Relaxed surfaces of Pt2SbIn (Pmmn)

Miller indices refer to the conventional cell with roughly a = 4.2 Å, b = 5.5 Å, c = 7.2 Å. A slab's termination, or an adsorbate's site, needn't be the most stable one. Unless it was free, the lattice is the bulk crystal's, which may come from another functional.

A (001) slab (2 In, 4 Pt and 2 Sb atoms), relaxed in RPBE:
8
Lattice="4.2499 0 0 0 5.5584 0 0 0 20.2795" pbc="T T F"
Sb 1.062 1.39 7.372
Pt 3.187 2.787 8.371
Pt 3.187 5.55 8.371
In 1.062 4.169 9.483
In 3.187 1.39 10.796
Pt 1.062 0.008 11.908
Pt 1.062 2.771 11.908
Sb 3.187 4.169 12.908

A (001) slab (4 In, 8 Pt and 4 Sb atoms), relaxed in RPBE with the first 8 atoms held:
16
Lattice="4.2499 5.5584 0 -4.2499 5.5584 0 0 0 20.2795" pbc="T T F"
Sb 1.062 1.39 6.122
Sb 1.062 6.948 6.122
Pt -1.062 2.787 7.121
Pt -1.062 5.55 7.121
Pt 3.187 5.55 7.121
Pt -1.062 8.345 7.121
In -3.187 4.169 8.233
In 1.062 4.169 8.233
In -1.062 1.393 9.553
In -1.062 6.95 9.552
Pt 1.063 2.776 10.664
Pt -3.187 5.568 10.663
Pt 1.062 5.568 10.663
Pt 1.062 8.334 10.664
Sb -1.062 4.172 11.66
Sb 3.187 4.174 11.661

A (001) slab with CH3 added as an adsorbate (1 C, 3 H, 4 In, 8 Pt and 4 Sb atoms), relaxed in RPBE with the first 8 atoms held:
20
Lattice="4.2499 5.5584 0 -4.2499 5.5584 0 0 0 20.2795" pbc="T T F"
Sb 1.062 1.39 6.122
Sb 1.062 6.948 6.122
Pt -1.062 2.787 7.121
Pt -1.062 5.55 7.121
Pt 3.187 5.55 7.121
Pt -1.062 8.345 7.121
In -3.187 4.169 8.233
In 1.062 4.169 8.233
In -1.063 1.391 9.539
In -1.063 6.928 9.543
Pt 1.038 2.753 10.693
Pt -3.167 5.565 10.7
Pt 1.041 5.565 10.699
Pt 1.085 8.311 10.693
Sb -1.063 4.154 11.648
Sb -1.063 9.708 11.561
C -1.065 9.598 13.76
H -1.145 8.542 14.041
H 2.322 4.599 14.136
H -0.129 10.023 14.134
